Relaxed structures from a DFT study of Rh(cyclo[CCHCHCHCH])(C2H4)2 adsorbed on Al/Rh-terminated RhAl(110)

They can include metastable forms and reference structures, such as a clean host or a free molecule. Learned potentials proposed many of the starting structures, and made any amorphous part.

A slab (Al56C9H12Rh57), relaxed in rev-vdW-DF2 with the first 56 atoms held:
134
Lattice="14.6469 0 0 -4.8823 12.0831 0 0 0 25" pbc="T T F"
Al 3.662 0 6
Al 10.985 0 6
Rh 1.221 0.863 6
Rh 8.544 0.863 6
Al 6.103 1.726 6
Al 13.426 1.726 6
Rh 3.662 2.589 6
Rh 10.985 2.589 6
Al 1.221 3.452 6
Al 8.544 3.452 6
Rh -1.221 4.315 6
Rh 6.103 4.315 6
Al 3.662 5.178 6
Al 10.985 5.178 6
Rh 1.221 6.042 6
Rh 8.544 6.042 6
Al -1.221 6.905 6
Al 6.103 6.905 6
Rh 3.662 7.768 6
Rh 10.985 7.768 6
Al 1.221 8.631 6
Al 8.544 8.631 6
Rh -1.221 9.494 6
Rh 6.103 9.494 6
Al -3.662 10.357 6
Al 3.662 10.357 6
Rh 1.221 11.22 6
Rh 8.544 11.22 6
Al 0 0 8.114
Al 7.323 0 8.114
Rh 4.882 0.863 8.114
Rh 12.206 0.863 8.114
Al 2.441 1.726 8.114
Al 9.765 1.726 8.114
Rh 0 2.589 8.114
Rh 7.323 2.589 8.114
Al 4.882 3.452 8.114
Al 12.206 3.452 8.114
Rh 2.441 4.315 8.114
Rh 9.765 4.315 8.114
Al 0 5.178 8.114
Al 7.323 5.178 8.114
Rh -2.441 6.042 8.114
Rh 4.882 6.042 8.114
Al 2.441 6.905 8.114
Al 9.765 6.905 8.114
Rh 0 7.768 8.114
Rh 7.323 7.768 8.114
Al -2.441 8.631 8.114
Al 4.882 8.631 8.114
Rh 2.441 9.494 8.114
Rh 9.765 9.494 8.114
Al 0 10.357 8.114
Al 7.323 10.357 8.114
Rh -2.441 11.22 8.114
Rh 4.882 11.22 8.114
Al 3.655 0.001 10.25
Al 10.986 0.001 10.224
Rh 1.218 0.863 10.189
Rh 8.525 0.879 10.204
Al 13.422 1.728 10.239
Rh 3.675 2.564 10.22
Rh 10.985 2.592 10.179
Al 8.552 3.461 10.24
Rh -1.223 4.315 10.179
Rh 6.108 4.304 10.193
Al 3.653 5.174 10.244
Al 10.988 5.179 10.238
Rh 1.22 6.041 10.177
Rh 8.549 6.041 10.179
Al -1.222 6.905 10.236
Al 6.111 6.91 10.226
Rh 3.666 7.765 10.164
Rh 10.986 7.768 10.182
Al 1.22 8.632 10.225
Al 8.546 8.632 10.236
Rh -1.222 9.495 10.173
Rh 6.111 9.487 10.172
Al -3.668 10.352 10.232
Al 3.663 10.357 10.228
Rh 8.541 11.22 10.179
Rh 1.204 11.258 10.226
Al 6.101 1.732 10.285
Al 1.221 3.458 10.25
Rh 12.196 0.86 12.243
Rh -0.03 2.601 12.248
Rh 9.776 4.326 12.245
Rh -2.44 6.043 12.243
Rh 4.891 6.091 12.22
Rh -0.005 7.771 12.241
Rh 7.334 7.776 12.245
Rh 2.445 9.472 12.217
Rh 9.759 9.49 12.244
Rh -2.451 11.187 12.232
Rh 4.907 11.212 12.214
Rh 7.326 2.598 12.32
Rh 2.403 4.344 12.268
Rh 4.9 0.895 12.395
Al 2.346 1.702 12.399
Al 9.781 1.728 12.365
Al 12.204 3.453 12.425
Al 4.894 3.553 12.402
Al -0.015 5.189 12.409
Al 7.333 5.205 12.382
Al 2.434 6.915 12.379
Al 9.768 6.912 12.424
Al -2.446 8.614 12.424
Al 4.897 8.646 12.401
Al -0.002 10.333 12.352
Al 7.328 10.352 12.431
Al 9.73 12.071 12.392
Al 2.495 12.023 12.499
Rh 3.613 2.604 14.304
C 5.446 1.687 14.383
C 5.643 0.257 14.518
C 6.781 2.297 14.516
C 7.71 1.247 14.827
H 2.343 5.037 14.813
H -0.012 11.64 14.837
C 2.181 12.081 14.772
H 2.209 0.095 14.885
H 6.927 3.317 14.874
H 4.815 5.078 14.974
H 8.756 1.4 15.092
H 2.593 11.141 15.135
C 2.192 1.071 15.379
H 1.215 1.554 15.428
C 2.849 4.324 15.471
C 4.247 4.341 15.551
C 3.229 1.449 16.22
H 2.231 3.941 16.286
H 4.064 0.777 16.408
H 4.765 3.92 16.416
H 3.074 2.211 16.986

A slab (Al56C9H12Rh57), relaxed in rev-vdW-DF2 with the first 56 atoms held:
134
Lattice="14.6469 0 0 -4.8823 12.0831 0 0 0 25" pbc="T T F"
Al 3.662 0 6
Al 10.985 0 6
Rh 1.221 0.863 6
Rh 8.544 0.863 6
Al 6.103 1.726 6
Al 13.426 1.726 6
Rh 3.662 2.589 6
Rh 10.985 2.589 6
Al 1.221 3.452 6
Al 8.544 3.452 6
Rh -1.221 4.315 6
Rh 6.103 4.315 6
Al 3.662 5.178 6
Al 10.985 5.178 6
Rh 1.221 6.042 6
Rh 8.544 6.042 6
Al -1.221 6.905 6
Al 6.103 6.905 6
Rh 3.662 7.768 6
Rh 10.985 7.768 6
Al 1.221 8.631 6
Al 8.544 8.631 6
Rh -1.221 9.494 6
Rh 6.103 9.494 6
Al -3.662 10.357 6
Al 3.662 10.357 6
Rh 1.221 11.22 6
Rh 8.544 11.22 6
Al 0 0 8.114
Al 7.323 0 8.114
Rh 4.882 0.863 8.114
Rh 12.206 0.863 8.114
Al 2.441 1.726 8.114
Al 9.765 1.726 8.114
Rh 0 2.589 8.114
Rh 7.323 2.589 8.114
Al 4.882 3.452 8.114
Al 12.206 3.452 8.114
Rh 2.441 4.315 8.114
Rh 9.765 4.315 8.114
Al 0 5.178 8.114
Al 7.323 5.178 8.114
Rh -2.441 6.042 8.114
Rh 4.882 6.042 8.114
Al 2.441 6.905 8.114
Al 9.765 6.905 8.114
Rh 0 7.768 8.114
Rh 7.323 7.768 8.114
Al -2.441 8.631 8.114
Al 4.882 8.631 8.114
Rh 2.441 9.494 8.114
Rh 9.765 9.494 8.114
Al 0 10.357 8.114
Al 7.323 10.357 8.114
Rh -2.441 11.22 8.114
Rh 4.882 11.22 8.114
Al 3.661 0 10.25
Rh 1.223 0.87 10.199
Rh 8.534 0.882 10.191
Al 13.419 1.722 10.228
Rh 3.658 2.585 10.193
Rh 10.986 2.588 10.18
Al 1.226 3.454 10.25
Al 8.545 3.455 10.24
Rh -1.221 4.315 10.178
Rh 6.101 4.316 10.226
Al 10.996 5.181 10.232
Rh 1.222 6.036 10.175
Rh 8.548 6.043 10.187
Al -1.218 6.906 10.231
Al 6.106 6.907 10.239
Rh 3.675 7.751 10.192
Rh 10.989 7.769 10.178
Al 1.223 8.627 10.233
Al 8.55 8.639 10.23
Rh -1.22 9.492 10.174
Rh 6.103 9.494 10.177
Al -3.665 10.354 10.228
Al 3.66 10.357 10.235
Rh 1.217 11.222 10.179
Rh 8.543 11.22 10.177
Al 6.1 12.081 10.233
Al 6.093 1.721 10.269
Al 3.655 5.174 10.268
Rh 12.196 0.854 12.239
Rh -0.045 2.585 12.23
Rh 9.799 4.323 12.229
Rh -2.427 6.046 12.243
Rh -0.005 7.764 12.239
Rh 7.343 7.801 12.227
Rh 2.438 9.49 12.238
Rh 9.767 9.494 12.244
Rh -2.459 11.18 12.233
Rh 4.887 11.218 12.24
Rh 4.881 0.802 12.273
Rh 7.379 2.564 12.292
Al 4.856 3.43 12.33
Rh 2.405 4.331 12.275
Rh 4.88 6.108 12.293
Al 9.792 1.709 12.407
Al 12.202 3.453 12.419
Al -0.01 5.188 12.391
Al 7.378 5.22 12.377
Al 2.417 6.91 12.394
Al 9.802 6.928 12.386
Al -2.441 8.621 12.433
Al 4.876 8.664 12.399
Al -0.002 10.323 12.389
Al 7.325 10.368 12.427
Al 2.453 12.057 12.381
Al 9.746 12.059 12.395
Al 2.381 1.652 12.487
Rh 3.558 2.712 14.326
C 6.726 3.394 14.449
C 5.361 3.86 14.366
H 0.688 2.388 14.512
C 5.434 5.298 14.463
H 7.009 2.35 14.645
C 7.592 4.519 14.711
C 6.803 5.683 14.719
H 4.57 5.934 14.688
H 5.253 0.484 14.821
H 8.658 4.464 14.94
H 1.645 4.601 15.037
H 7.148 6.69 14.959
C 1.566 2.43 15.182
H 3.512 0.071 15.266
C 4.314 0.811 15.282
C 2.07 3.717 15.519
H 1.575 1.613 15.911
C 4.32 1.847 16.217
H 5.249 2.349 16.487
H 2.504 3.912 16.503
H 3.518 1.922 16.955

A slab (Al56C9H12Rh57), relaxed in rev-vdW-DF2 with the first 56 atoms held:
134
Lattice="14.6469 0 0 -4.8823 12.0831 0 0 0 25" pbc="T T F"
Al 3.662 0 6
Al 10.985 0 6
Rh 1.221 0.863 6
Rh 8.544 0.863 6
Al 6.103 1.726 6
Al 13.426 1.726 6
Rh 3.662 2.589 6
Rh 10.985 2.589 6
Al 1.221 3.452 6
Al 8.544 3.452 6
Rh -1.221 4.315 6
Rh 6.103 4.315 6
Al 3.662 5.178 6
Al 10.985 5.178 6
Rh 1.221 6.042 6
Rh 8.544 6.042 6
Al -1.221 6.905 6
Al 6.103 6.905 6
Rh 3.662 7.768 6
Rh 10.985 7.768 6
Al 1.221 8.631 6
Al 8.544 8.631 6
Rh -1.221 9.494 6
Rh 6.103 9.494 6
Al -3.662 10.357 6
Al 3.662 10.357 6
Rh 1.221 11.22 6
Rh 8.544 11.22 6
Al 0 0 8.114
Al 7.323 0 8.114
Rh 4.882 0.863 8.114
Rh 12.206 0.863 8.114
Al 2.441 1.726 8.114
Al 9.765 1.726 8.114
Rh 0 2.589 8.114
Rh 7.323 2.589 8.114
Al 4.882 3.452 8.114
Al 12.206 3.452 8.114
Rh 2.441 4.315 8.114
Rh 9.765 4.315 8.114
Al 0 5.178 8.114
Al 7.323 5.178 8.114
Rh -2.441 6.042 8.114
Rh 4.882 6.042 8.114
Al 2.441 6.905 8.114
Al 9.765 6.905 8.114
Rh 0 7.768 8.114
Rh 7.323 7.768 8.114
Al -2.441 8.631 8.114
Al 4.882 8.631 8.114
Rh 2.441 9.494 8.114
Rh 9.765 9.494 8.114
Al 0 10.357 8.114
Al 7.323 10.357 8.114
Rh -2.441 11.22 8.114
Rh 4.882 11.22 8.114
Al 10.987 0 10.224
Rh 1.218 0.865 10.186
Rh 8.527 0.876 10.202
Al 13.422 1.728 10.238
Rh 3.677 2.565 10.218
Rh 10.985 2.592 10.179
Al 1.219 3.462 10.246
Al 8.552 3.461 10.238
Rh -1.224 4.317 10.18
Rh 6.107 4.303 10.197
Al 3.651 5.174 10.247
Al 10.988 5.18 10.238
Rh 1.215 6.046 10.171
Rh 8.548 6.041 10.18
Al -1.222 6.906 10.236
Al 6.11 6.908 10.229
Rh 3.666 7.763 10.165
Rh 10.986 7.769 10.182
Al 1.219 8.632 10.225
Al 8.546 8.632 10.236
Rh -1.223 9.496 10.174
Rh 6.112 9.485 10.172
Al -3.666 10.353 10.234
Al 3.663 10.355 10.228
Rh 8.543 11.221 10.18
Rh 1.206 11.256 10.226
Al 3.658 0 10.251
Al 6.101 1.731 10.287
Rh 12.197 0.858 12.243
Rh -0.032 2.6 12.242
Rh 9.775 4.326 12.244
Rh -2.438 6.044 12.244
Rh 4.888 6.092 12.224
Rh -0.007 7.774 12.241
Rh 7.336 7.775 12.246
Rh 2.445 9.467 12.217
Rh 9.761 9.489 12.244
Rh -2.449 11.195 12.235
Rh 4.908 11.207 12.213
Rh 7.332 2.591 12.315
Rh 2.39 4.344 12.258
Rh 4.904 0.89 12.394
Al 2.355 1.706 12.38
Al 9.782 1.725 12.362
Al 12.201 3.454 12.422
Al 4.891 3.557 12.424
Al -0.009 5.192 12.419
Al 7.328 5.202 12.384
Al 2.424 6.906 12.379
Al 9.769 6.91 12.423
Al -2.445 8.619 12.422
Al 4.896 8.642 12.399
Al -0.001 10.338 12.357
Al 7.33 10.352 12.429
Al 9.739 12.07 12.396
Al 2.495 12.019 12.504
Rh 3.631 2.575 14.293
C 5.46 1.657 14.405
C 6.791 2.288 14.505
C 5.688 0.237 14.553
C 7.744 1.26 14.808
H 6.931 3.315 14.849
C 2.232 12.081 14.776
H 0.885 1.664 14.919
H 3.912 5.346 14.871
H 0.048 11.604 14.867
H -2.179 12.06 15.05
H 8.789 1.433 15.065
H 2.665 11.152 15.141
C 3.41 4.532 15.395
C 1.761 1.84 15.547
C 2.776 0.904 15.628
H 2.345 4.682 15.575
C 4.159 3.637 16.163
H 5.242 3.747 16.227
H 1.638 2.621 16.299
H 3.471 0.888 16.469
H 3.703 3.087 16.989

A slab (Al56C9H12Rh57), relaxed in rev-vdW-DF2 with the first 56 atoms held:
134
Lattice="14.6469 0 0 -4.8823 12.0831 0 0 0 25" pbc="T T F"
Al 3.662 0 6
Al 10.985 0 6
Rh 1.221 0.863 6
Rh 8.544 0.863 6
Al 6.103 1.726 6
Al 13.426 1.726 6
Rh 3.662 2.589 6
Rh 10.985 2.589 6
Al 1.221 3.452 6
Al 8.544 3.452 6
Rh -1.221 4.315 6
Rh 6.103 4.315 6
Al 3.662 5.178 6
Al 10.985 5.178 6
Rh 1.221 6.042 6
Rh 8.544 6.042 6
Al -1.221 6.905 6
Al 6.103 6.905 6
Rh 3.662 7.768 6
Rh 10.985 7.768 6
Al 1.221 8.631 6
Al 8.544 8.631 6
Rh -1.221 9.494 6
Rh 6.103 9.494 6
Al -3.662 10.357 6
Al 3.662 10.357 6
Rh 1.221 11.22 6
Rh 8.544 11.22 6
Al 0 0 8.114
Al 7.323 0 8.114
Rh 4.882 0.863 8.114
Rh 12.206 0.863 8.114
Al 2.441 1.726 8.114
Al 9.765 1.726 8.114
Rh 0 2.589 8.114
Rh 7.323 2.589 8.114
Al 4.882 3.452 8.114
Al 12.206 3.452 8.114
Rh 2.441 4.315 8.114
Rh 9.765 4.315 8.114
Al 0 5.178 8.114
Al 7.323 5.178 8.114
Rh -2.441 6.042 8.114
Rh 4.882 6.042 8.114
Al 2.441 6.905 8.114
Al 9.765 6.905 8.114
Rh 0 7.768 8.114
Rh 7.323 7.768 8.114
Al -2.441 8.631 8.114
Al 4.882 8.631 8.114
Rh 2.441 9.494 8.114
Rh 9.765 9.494 8.114
Al 0 10.357 8.114
Al 7.323 10.357 8.114
Rh -2.441 11.22 8.114
Rh 4.882 11.22 8.114
Al 3.655 0.001 10.25
Al 10.986 0.002 10.224
Rh 1.218 0.863 10.188
Rh 8.525 0.879 10.204
Al 13.422 1.728 10.239
Rh 3.675 2.564 10.22
Rh 10.985 2.592 10.179
Al 8.552 3.461 10.24
Rh -1.223 4.315 10.179
Rh 6.108 4.304 10.193
Al 3.653 5.175 10.244
Al 10.988 5.18 10.238
Rh 1.22 6.041 10.178
Rh 8.549 6.041 10.179
Al -1.222 6.905 10.236
Al 6.111 6.91 10.227
Rh 3.666 7.765 10.164
Rh 10.986 7.769 10.181
Al 1.22 8.632 10.225
Al 8.546 8.632 10.236
Rh -1.222 9.495 10.173
Rh 6.111 9.487 10.172
Al -3.668 10.351 10.232
Al 3.663 10.357 10.228
Rh 8.541 11.22 10.179
Rh 1.204 11.259 10.226
Al 6.101 1.732 10.285
Al 1.22 3.459 10.25
Rh 12.196 0.86 12.243
Rh -0.03 2.601 12.248
Rh 9.776 4.326 12.245
Rh -2.44 6.043 12.243
Rh 4.891 6.091 12.221
Rh -0.005 7.771 12.241
Rh 7.334 7.776 12.245
Rh 2.445 9.473 12.217
Rh 9.759 9.49 12.244
Rh -2.451 11.187 12.232
Rh 4.907 11.212 12.214
Rh 7.326 2.599 12.32
Rh 2.403 4.344 12.268
Rh 4.899 0.897 12.395
Al 2.345 1.701 12.396
Al 9.781 1.728 12.365
Al 12.203 3.453 12.426
Al 4.894 3.553 12.402
Al -0.016 5.189 12.408
Al 7.332 5.206 12.382
Al 2.434 6.916 12.379
Al 9.767 6.912 12.424
Al -2.446 8.614 12.424
Al 4.897 8.646 12.401
Al -0.002 10.333 12.352
Al 7.327 10.352 12.432
Al 9.729 12.071 12.392
Al 2.495 12.023 12.502
Rh 3.607 2.604 14.303
C 5.445 1.693 14.382
C 5.646 0.264 14.518
C 6.778 2.307 14.515
C 7.067 0.008 14.771
C 7.709 1.26 14.825
H 2.318 5.03 14.803
H -0.007 11.644 14.838
H 2.259 0.067 14.88
H 6.92 3.328 14.872
H 4.787 5.083 14.985
H 8.756 1.417 15.091
H 2.599 11.154 15.138
C 2.213 1.043 15.372
H 1.224 1.503 15.409
C 2.821 4.319 15.464
C 4.219 4.344 15.558
C 3.231 1.45 16.222
H 2.197 3.931 16.272
H 4.081 0.801 16.422
H 4.731 3.926 16.427
H 3.048 2.212 16.982
